Relaxed crystal structures

RbAg3Se2 (C2/m), relaxed in r2SCAN:
{"group": "C2/m", "cell": {"a": 16.647, "b": 4.397, "c": 8.997, "beta": 113.6}, "sites": [["Rb", "4i", 0.1351, 0, 0.0477], ["Ag", "4i", 0.0583, 0, 0.4057], ["Ag", "4i", 0.3113, 0, 0.5607], ["Ag", "4i", 0.4095, 0, 0.3588], ["Se", "4i", 0.1993, 0, 0.6993], ["Se", "4i", 0.4801, 0, 0.7809]]}

KAg3Se2 (C2/m), relaxed in r2SCAN:
{"group": "C2/m", "cell": {"a": 16.552, "b": 4.367, "c": 8.871, "beta": 115.2}, "sites": [["K", "4i", 0.1347, 0, 0.0491], ["Ag", "4i", 0.0574, 0, 0.4044], ["Ag", "4i", 0.3122, 0, 0.563], ["Ag", "4i", 0.4072, 0, 0.3542], ["Se", "4i", 0.2038, 0, 0.7089], ["Se", "4i", 0.4846, 0, 0.7901]]}

RbAu3Se2 (P-3m1), relaxed in r2SCAN:
{"group": "P-3m1", "cell": {"a": 6.171, "c": 5.402}, "sites": [["Rb", "1b", 0, 0, 0.5], ["Au", "3e", 0.5, 0, 0], ["Se", "2d", "1/3", "2/3", 0.3141]]}

NaAu3Se2 (C2/m), relaxed in r2SCAN:
{"group": "C2/m", "cell": {"a": 17.058, "b": 7.583, "c": 4.884, "beta": 104.77}, "sites": [["Na", "4h", 0, 0.2451, 0.5], ["Au", "8j", 0.1309, 0.2499, 0.1771], ["Au", "4i", 0.2742, 0, 0.3509], ["Se", "4i", 0.1459, 0, 0.5059], ["Se", "4i", 0.3907, 0, 0.1475]]}

KAu3Se2 (C2/m), relaxed in r2SCAN:
{"group": "C2/m", "cell": {"a": 18.178, "b": 7.824, "c": 4.969, "beta": 105.1}, "sites": [["K", "4h", 0, 0.2354, 0.5], ["Au", "8j", 0.1423, 0.2508, 0.1884], ["Au", "4i", 0.2791, 0, 0.3338], ["Se", "4i", 0.161, 0, 0.4948], ["Se", "4i", 0.3848, 0, 0.1167]]}

KAg3S2 (C2/m), relaxed in r2SCAN:
{"group": "C2/m", "cell": {"a": 16.02, "b": 4.274, "c": 8.713, "beta": 116.26}, "sites": [["K", "4i", 0.1335, 0, 0.0399], ["Ag", "4i", 0.0598, 0, 0.4043], ["Ag", "4i", 0.3127, 0, 0.5919], ["Ag", "4i", 0.3995, 0, 0.3443], ["S", "4i", 0.2019, 0, 0.7156], ["S", "4i", 0.486, 0, 0.782]]}

KAu3Te2 (C2/m), relaxed in r2SCAN:
{"group": "C2/m", "cell": {"a": 17.588, "b": 4.529, "c": 8.737, "beta": 110.49}, "sites": [["K", "4i", 0.1209, 0, 0.0631], ["Au", "4i", 0.0731, 0, 0.4353], ["Au", "4i", 0.3031, 0, 0.5759], ["Au", "4i", 0.3763, 0, 0.346], ["Te", "4i", 0.217, 0, 0.7674], ["Te", "4i", 0.4858, 0, 0.7457]]}

NaAg3Se2 (C2/m), relaxed in r2SCAN:
{"group": "C2/m", "cell": {"a": 16.643, "b": 4.25, "c": 9.153, "beta": 123.09}, "sites": [["Na", "4i", 0.1329, 0, 0.0742], ["Ag", "4i", 0.0461, 0, 0.3969], ["Ag", "4i", 0.3203, 0, 0.5645], ["Ag", "4i", 0.3976, 0, 0.3381], ["Se", "4i", 0.2192, 0, 0.7089], ["Se", "4i", 0.511, 0, 0.8188]]}
